Relaxed structures from a DFT study of an O vacancy near the interface of Al2O3 on GaN(0001)

They can include metastable forms and reference structures, such as a clean host or a free molecule. Learned potentials proposed many of the starting structures, and made any amorphous part.

A periodic cell (Al104Ga150H8N150O157, charge +2), relaxed in HSE06:
569
Lattice="11.037 11.47 0 -11.92 11.47 0 -0.3313 -0.3754 23.6772" pbc="T T T"
N 2.549 3.999 0.047
N -3.577 5.515 0.018
N 3.014 12.388 0.007
N 0.375 21.561 0.033
N -0.495 4.731 0.127
N -1.362 7.87 0.119
N -4.466 8.551 0.113
N -3.149 13.941 0.137
N 8.308 13.916 0.124
N 2.106 15.491 0.085
N -0.944 16.273 0.141
N -4.04 16.977 0.062
N 4.334 17.752 0.15
N 0.352 1.676 0.2
N 4.755 6.272 0.198
N 6.952 8.553 0.161
N -7.539 9.373 0.168
N 3.873 9.37 0.174
N 0.851 10.16 0.175
N -5.349 11.649 0.223
N 6.101 11.643 0.241
N -0.082 13.184 0.223
N 1.702 7.066 0.268
N -2.278 10.905 0.286
N 9.167 10.885 0.29
N 1.263 18.544 0.252
N -1.862 19.311 0.294
Ga -1.837 6.046 0.722
Ga -8.907 10.628 0.736
Ga -6.734 12.955 0.68
Ga 4.752 12.981 0.696
Ga -9.75 13.667 0.702
Ga 1.737 13.692 0.733
Ga -4.539 15.217 0.698
Ga 6.947 15.226 0.678
Ga -0.992 2.985 0.794
Ga 1.245 5.233 0.794
Ga -4.894 6.763 0.754
Ga 3.485 7.575 0.844
Ga 0.358 8.367 0.826
Ga -2.727 9.069 0.821
Ga -5.768 9.826 0.802
Ga 5.658 9.829 0.822
Ga 2.601 10.673 0.83
Ga -1.424 14.502 0.8
Ga -7.6 15.939 0.761
Ga 3.893 15.962 0.75
Ga 0.804 16.73 0.814
Ga -2.326 17.487 0.819
Ga -5.353 18.218 0.795
Ga 3.063 19.055 0.808
Ga -0.083 19.833 0.835
Ga -0.937 22.801 0.803
Ga 8.688 9.081 0.889
Ga -0.503 11.386 0.872
Ga -3.593 12.206 0.855
Ga 7.866 12.191 0.863
N 2.125 2.206 2.67
N -0.967 2.969 2.733
N 4.316 4.492 2.718
N 1.245 5.264 2.735
N -1.838 6.038 2.694
N -4.93 6.796 2.71
N 6.538 6.789 2.747
N -5.807 9.859 2.739
N -8.921 10.627 2.698
N -6.72 12.917 2.663
N 4.76 12.928 2.675
N 1.686 13.685 2.694
N -1.404 14.456 2.744
N -4.512 15.204 2.689
N 6.972 15.212 2.666
N 3.88 15.973 2.708
N 3.011 19.042 2.744
N -0.955 22.844 2.742
N 3.448 7.572 2.771
N 0.367 8.342 2.76
N -2.726 9.092 2.761
N 8.728 9.092 2.808
N 5.649 9.858 2.758
N 2.57 10.641 2.761
N -0.512 11.395 2.788
N -3.615 12.168 2.779
N 7.854 12.162 2.783
N 0.8 16.743 2.751
N -2.297 17.493 2.765
N -0.077 19.806 2.767
Ga -3.608 5.517 3.33
Ga -8.474 12.409 3.34
Ga -6.269 14.689 3.341
Ga 5.216 14.704 3.334
Ga 4.34 17.756 3.348
Ga 0.367 1.697 3.361
Ga 2.558 3.977 3.365
Ga -0.528 4.76 3.363
Ga 4.77 6.274 3.37
Ga 1.679 7.047 3.392
Ga -1.404 7.811 3.38
Ga -4.494 8.577 3.378
Ga 6.962 8.573 3.41
Ga -7.587 9.363 3.36
Ga 3.885 9.359 3.404
Ga 0.81 10.119 3.416
Ga -2.293 10.882 3.401
Ga 9.19 10.884 3.399
Ga -5.397 11.657 3.362
Ga 6.074 11.657 3.373
Ga 3.01 12.431 3.375
Ga -0.074 13.189 3.392
Ga -3.181 13.959 3.385
Ga 8.293 13.957 3.369
Ga 2.123 15.463 3.371
Ga -0.965 16.233 3.403
Ga -4.068 16.974 3.376
Ga 1.247 18.525 3.393
Ga -1.851 19.281 3.396
Ga 0.371 21.585 3.398
N 0.356 1.692 5.316
N 2.545 3.983 5.322
N -0.532 4.754 5.32
N -3.619 5.523 5.286
N 4.761 6.289 5.322
N 1.669 7.044 5.339
N -1.409 7.812 5.33
N -4.502 8.594 5.326
N -7.601 9.359 5.312
N 3.872 9.355 5.345
N -2.291 10.883 5.348
N 9.189 10.88 5.344
N -5.396 11.654 5.311
N 6.079 11.651 5.32
N -8.488 12.407 5.3
N 2.989 12.415 5.324
N -0.087 13.171 5.34
N -3.176 13.942 5.34
N 8.3 13.941 5.32
N -6.273 14.696 5.3
N 5.206 14.699 5.29
N 2.105 15.459 5.326
N -4.067 16.987 5.325
N 4.325 17.764 5.301
N 1.23 18.516 5.34
N -1.852 19.28 5.344
N 0.352 21.576 5.34
N 6.969 8.589 5.351
N 0.791 10.108 5.356
N -0.972 16.223 5.353
Ga -4.067 3.745 5.933
Ga 4.319 4.498 5.934
Ga -1.861 6.027 5.948
Ga -4.94 6.801 5.927
Ga -8.039 7.571 5.943
Ga -6.726 12.917 5.947
Ga 3.879 15.975 5.923
Ga -0.082 -0.088 5.983
Ga 2.111 2.2 5.971
Ga -0.966 2.967 5.957
Ga 1.226 5.262 5.976
Ga 6.533 6.796 5.957
Ga 3.433 7.564 5.962
Ga 0.352 8.322 5.986
Ga -2.729 9.094 5.966
Ga 8.748 9.092 5.975
Ga -5.836 9.873 5.951
Ga 5.64 9.87 5.969
Ga -8.925 10.627 5.966
Ga 2.55 10.633 5.985
Ga -0.526 11.389 5.996
Ga -3.631 12.152 5.967
Ga 7.852 12.151 5.955
Ga 4.753 12.923 5.955
Ga 1.668 13.679 5.99
Ga -1.409 14.438 5.993
Ga -4.512 15.209 5.963
Ga 0.789 16.736 5.991
Ga -2.305 17.497 5.973
Ga -0.091 19.793 5.985
N 2.098 2.199 7.937
N -0.965 2.955 7.919
N -4.073 3.74 7.881
N 4.31 4.51 7.881
N -1.874 6.021 7.9
N -4.945 6.819 7.874
N 6.536 6.814 7.902
N -8.056 7.573 7.894
N 3.42 7.572 7.913
N 0.35 8.311 7.94
N -2.719 9.095 7.916
N -5.85 9.888 7.903
N 5.629 9.879 7.914
N -8.946 10.624 7.916
N 2.529 10.629 7.933
N -11.997 11.368 7.937
N -3.637 12.14 7.924
N 7.851 12.14 7.906
N -6.743 12.922 7.897
N 4.731 12.918 7.9
N 1.652 13.67 7.948
N -4.516 15.21 7.915
N 3.866 15.98 7.867
N -2.317 17.491 7.924
N -0.097 19.782 7.939
N -3.159 20.559 7.925
N 1.213 5.26 7.95
N -0.518 11.375 7.953
N -1.406 14.421 7.954
N 0.772 16.73 7.962
Ga -2.748 2.457 8.514
Ga 2.564 3.985 8.536
Ga -3.646 5.527 8.521
Ga -6.716 6.299 8.474
Ga 4.764 6.301 8.493
Ga -4.508 8.619 8.498
Ga 6.975 8.615 8.517
Ga -7.617 9.359 8.534
Ga 3.859 9.365 8.543
Ga 6.072 11.671 8.546
Ga -3.189 13.923 8.544
Ga -6.294 14.701 8.516
Ga 5.188 14.705 8.493
Ga 2.124 15.449 8.544
Ga 0.337 1.666 8.594
Ga -0.575 4.747 8.553
Ga 1.671 7.049 8.579
Ga -1.416 7.792 8.556
Ga -10.689 10.082 8.603
Ga 0.787 10.083 8.614
Ga -2.288 10.885 8.57
Ga 9.191 10.879 8.567
Ga -5.417 11.675 8.57
Ga -8.492 12.393 8.565
Ga 2.976 12.401 8.59
Ga -0.095 13.138 8.637
Ga -1.019 16.219 8.581
Ga -4.082 16.999 8.56
Ga 1.232 18.525 8.568
Ga -1.857 19.259 8.582
N -6.711 6.311 10.401
N 4.77 6.322 10.419
N -4.504 8.67 10.434
N 5.176 14.719 10.422
N -2.752 2.464 10.452
N 2.582 3.982 10.507
N -0.614 4.741 10.534
N -3.688 5.529 10.479
N -1.418 7.76 10.508
N 6.983 8.665 10.451
N -7.634 9.363 10.479
N 3.842 9.379 10.487
N -2.27 10.893 10.52
N 9.21 10.887 10.517
N -5.461 11.728 10.537
N 6.051 11.714 10.493
N -8.52 12.38 10.524
N 2.944 12.392 10.549
N -3.194 13.927 10.482
N -6.311 14.721 10.456
N 2.144 15.443 10.506
N -4.119 17.003 10.525
N -1.858 19.225 10.54
N 0.322 1.633 10.588
N 1.686 7.013 10.578
N -10.682 10.019 10.573
N 0.793 10.012 10.584
N -0.105 13.102 10.641
N -1.054 16.213 10.558
N 1.244 18.497 10.554
Ga -4.104 3.719 11.031
Ga 1.198 5.205 11.026
Ga -4.982 6.868 11.03
Ga -2.715 9.114 11.049
Ga -4.54 15.19 11.048
Ga 0.771 16.686 11.003
Ga 2.107 2.193 11.109
Ga -1.021 2.926 11.105
Ga 4.36 4.566 11.075
Ga 6.501 6.873 11.069
Ga -8.003 7.573 11.076
Ga 3.48 7.592 11.084
Ga 8.768 9.112 11.084
Ga -5.863 9.918 11.067
Ga 5.626 9.924 11.053
Ga 7.838 12.15 11.148
Ga 4.707 12.977 11.143
Ga -1.458 14.398 11.142
Ga 3.92 16.019 11.056
Ga -1.963 6.026 11.182
Ga 0.324 8.228 11.24
Ga -8.945 10.601 11.2
Ga 2.524 10.612 11.221
Ga -3.65 12.145 11.173
Ga -6.814 13.005 11.2
Ga 1.672 13.684 11.216
Ga -0.109 19.706 11.243
Ga -11.997 11.27 11.276
Ga -0.518 11.264 11.298
Ga -2.395 17.492 11.265
H -3.602 12.101 12.713
H 7.911 12.166 12.691
O -4.94 7.376 12.802
O 6.561 7.393 12.838
O 0.649 16.513 12.84
O 0.999 4.955 12.878
O -7.639 7.461 12.888
O 3.873 7.54 12.891
O -2.433 8.979 12.887
O -6.187 9.957 12.886
O 5.33 10.021 12.873
O 4.394 13.317 12.932
O -4.635 14.835 12.876
O 6.859 14.833 12.858
O 4.276 16.195 12.918
O -7.174 16.282 12.931
O -2.855 20.446 12.921
O 1.862 2.333 12.955
O -2.506 6.159 13.026
O -7.277 13.521 12.999
O -1.076 2.948 13.072
O 0.177 7.814 13.145
O -0.253 10.668 13.104
O -8.92 10.835 13.092
O 2.526 10.818 13.123
O 1.38 13.949 13.06
O -1.551 14.486 13.079
O -2.901 17.618 13.133
O -0.7 22.198 13.085
O -0.218 19.341 13.164
Al -3.395 7.711 13.599
Al -3.791 19.15 13.645
Al 0.589 3.39 13.695
Al 5.121 14.729 13.719
Al -2.768 2.861 13.844
Al -6.232 8.335 13.785
Al 5.288 8.415 13.799
Al -6.312 14.841 13.767
Al 0.035 15.076 13.784
Al 4.02 6.11 13.912
Al 0.786 6.345 13.941
Al 4.155 10.925 13.915
Al -3.216 14.376 13.893
Al 3.543 17.492 13.916
Al 0.384 17.86 13.937
Al -0.94 9.196 14.023
Al -7.336 10.83 13.977
Al -1.353 20.685 14.055
Al -10.351 11.159 14.282
Al -8.888 13.806 14.329
Al 1.104 11.057 14.36
Al 2.313 13.854 14.578
Al -2.186 5.711 14.706
O 2.399 6.212 14.741
O -3.28 12.798 14.747
O -4.565 8.609 14.827
O 6.964 8.622 14.842
O 8.181 12.796 14.764
O -0.747 16.721 14.823
O 1.959 17.668 14.792
Al -2.593 17.225 14.908
O -0.39 5.435 14.975
O -6.39 6.791 15.03
O -1.945 7.588 15.02
O -7.255 9.362 14.993
O 4.246 9.449 14.969
O -6.392 11.931 14.986
O 5.031 11.949 15.04
O 3.628 15.018 15.009
O -7.764 15.063 15.027
O -2.547 4.044 15.106
O 5.04 6.888 15.095
O -2.271 19.114 15.102
O 0.437 0.817 15.152
O 1.448 3.127 15.239
O -2.104 10.206 15.206
O 9.454 10.277 15.218
O -8.85 12.213 15.212
O -0.063 12.183 15.19
O 6.168 14.44 15.21
O -5.247 14.456 15.221
O -2.947 15.501 15.184
O 0.272 21.137 15.231
O 0.627 9.508 15.279
Al 9.725 12.003 15.322
O 2.54 12.209 15.267
Al -1.819 11.935 15.375
O 0.825 14.589 15.378
Al 6.537 12.633 15.58
Al -4.918 12.661 15.58
O -4.414 17.418 15.644
O -3.888 5.968 15.719
Al 7.979 9.631 15.915
Al -3.63 9.685 15.902
Al -5.03 7.304 16.105
Al 6.503 7.337 16.114
Al -4.052 4.221 16.227
Al -4.459 15.705 16.292
Al 2.486 6.542 16.468
O 7.191 11.051 16.508
Al -7.439 12.32 16.5
Al 4.001 12.313 16.517
Al 1.935 17.94 16.546
Al 0.658 2.107 16.551
O -4.252 11.141 16.558
Al 0.136 13.37 16.64
Al -0.642 16.477 16.621
O -1.12 1.582 16.729
Al -0.211 5.303 16.746
Al -7.454 9.133 16.686
Al 4.091 9.195 16.654
Al -7.616 15.416 16.749
Al 3.891 15.416 16.729
Al -2.053 7.659 16.793
O 0.763 6.772 16.869
O -8.959 8.211 16.874
O 2.642 8.241 16.92
Al 0.835 8.745 16.883
O -1.635 12.852 16.859
Al 0.529 20.654 16.894
O -2.211 17.301 16.951
O 0.29 17.854 16.986
Al -2.283 19.085 17.013
O -3.62 8.328 17.075
O 7.984 8.278 17.07
O -5.807 12.927 17.193
O 5.683 12.891 17.21
O -6.203 8.009 17.338
O 3.357 13.837 17.325
O 3.186 5.242 17.418
O -1.747 6.036 17.407
O 5.354 8.1 17.357
O -7.504 10.748 17.443
O -8.141 13.833 17.366
O -6.022 15.993 17.364
O 5.484 15.979 17.36
O 2.808 16.685 17.43
O -1.137 20.38 17.436
O 0.16 3.747 17.451
O -0.899 8.795 17.461
O 3.932 10.755 17.508
O -0.536 14.965 17.516
O -2.979 3.714 17.661
O -3.426 15.308 17.779
Al -2.032 2.307 17.974
Al 6.642 11.75 18.028
Al -2.331 13.963 18.015
Al -4.784 11.89 18.085
O 1.025 12.77 18.084
O 1.274 1.572 18.264
O -9.922 9.933 18.47
O 1.256 9.612 18.639
Al -2.447 5.014 18.733
O 8.021 12.518 18.697
Al -2.844 16.848 18.696
O -3.444 12.717 18.767
Al 2.903 13.808 19.029
O -2.2 18.709 18.995
Al -6.397 7.689 19.076
Al 5.111 7.685 19.054
Al -1.233 9.398 19.096
Al -8.42 13.844 19.123
Al -1.642 20.755 19.126
Al 0.46 3.172 19.217
Al 1.076 11.435 19.233
Al -10.413 11.511 19.233
Al -5.966 16.134 19.179
Al 5.442 16.112 19.196
O -2.821 10.184 19.298
Al -7.402 10.667 19.337
O -5.582 10.836 19.256
O 5.899 10.76 19.27
O 1.691 15.135 19.34
O -1.085 22.491 19.322
O -1.036 2.205 19.429
O 2.249 3.679 19.394
Al 2.981 5.316 19.38
O -6.808 6.018 19.427
O 4.671 6.022 19.39
O -7.727 8.83 19.398
O 8.689 10.087 19.387
Al 4.105 10.676 19.4
O -0.638 11.037 19.403
Al -0.137 14.951 19.401
O -1.197 16.445 19.433
Al 2.494 16.794 19.375
O -0.83 4.888 19.502
O 1.667 6.658 19.505
O 3.776 8.821 19.456
O -8.548 12.091 19.547
O -1.355 13.679 19.518
O 1.263 18.13 19.478
Al 2.071 8.404 19.613
O 2.926 12.055 19.592
Al 1.509 19.943 19.637
O -3.921 5.137 19.689
Al 9.388 11.929 19.69
Al -2.084 12.021 19.687
O 4.388 14.747 19.686
O -6.973 14.762 19.717
O -4.359 16.709 19.717
Al -0.611 18.142 19.801
O -1.034 7.819 19.933
O -4.947 8.131 19.907
Al -4.365 9.741 19.871
Al 7.123 9.678 19.903
Al -0.052 6.376 19.99
O 6.493 8.093 19.978
O -0.303 19.983 20.07
O -10.334 11.223 21.141
O 0.576 3.457 21.245
O 1.141 11.338 21.209
O 3.057 5.156 21.302
O -7.497 10.641 21.296
O 3.918 10.613 21.333
O 6.294 13.547 21.347
O 0.111 15.127 21.316
O 2.64 16.602 21.292
O 1.837 8.729 21.37
O -2.582 12.133 21.423
O 8.867 12.088 21.411
O -5.145 13.571 21.39
O -5.629 4.793 21.522
O -9.414 8.686 21.454
O -8.452 13.753 21.491
O 2.989 13.779 21.538
O -1.13 17.801 21.547
O -2.498 3.817 21.584
O -3.334 6.911 21.631
O -4.1 9.729 21.62
Al -6.608 14.441 21.626
Al 4.832 14.439 21.587
O -2.937 15.356 21.603
O -6.095 16.284 21.575
Al -3.823 5.13 21.689
O -0.483 6.14 21.691
O -6.596 7.66 21.709
O 4.764 7.657 21.745
O -1.218 9.443 21.735
O 7.238 9.76 21.662
Al -8.741 11.927 21.697
Al 2.747 11.983 21.733
Al -4.298 16.625 21.685
O -3.898 18.413 21.747
O -1.875 20.737 21.739
Al 2.261 3.62 21.826
Al 0.055 21.077 21.767
Al -0.809 4.363 21.923
Al -1.648 7.552 21.874
Al -4.75 8.05 21.862
Al 6.611 8.073 21.918
Al -3.535 13.633 21.934
Al 7.899 13.584 21.925
Al 1.808 15.135 21.879
Al -1.294 16.014 21.941
Al 4.48 5.902 22.028
Al -7.781 9.014 21.992
Al 3.57 8.998 22.005
Al 0.526 9.87 22.006
Al 4.071 17.385 21.966
Al -2.28 19.004 22.147
Al -2.615 10.515 22.151
Al 8.774 10.467 22.154
H 0 1.288 22.858
H 1.338 6.687 22.929
H 5.813 11.243 22.9
H -5.641 11.266 22.881
H -0.443 12.788 22.882
H 0.92 18.191 22.911
N -8.804 11.992 23.648
N -6.638 14.346 23.666
N 4.846 14.359 23.651
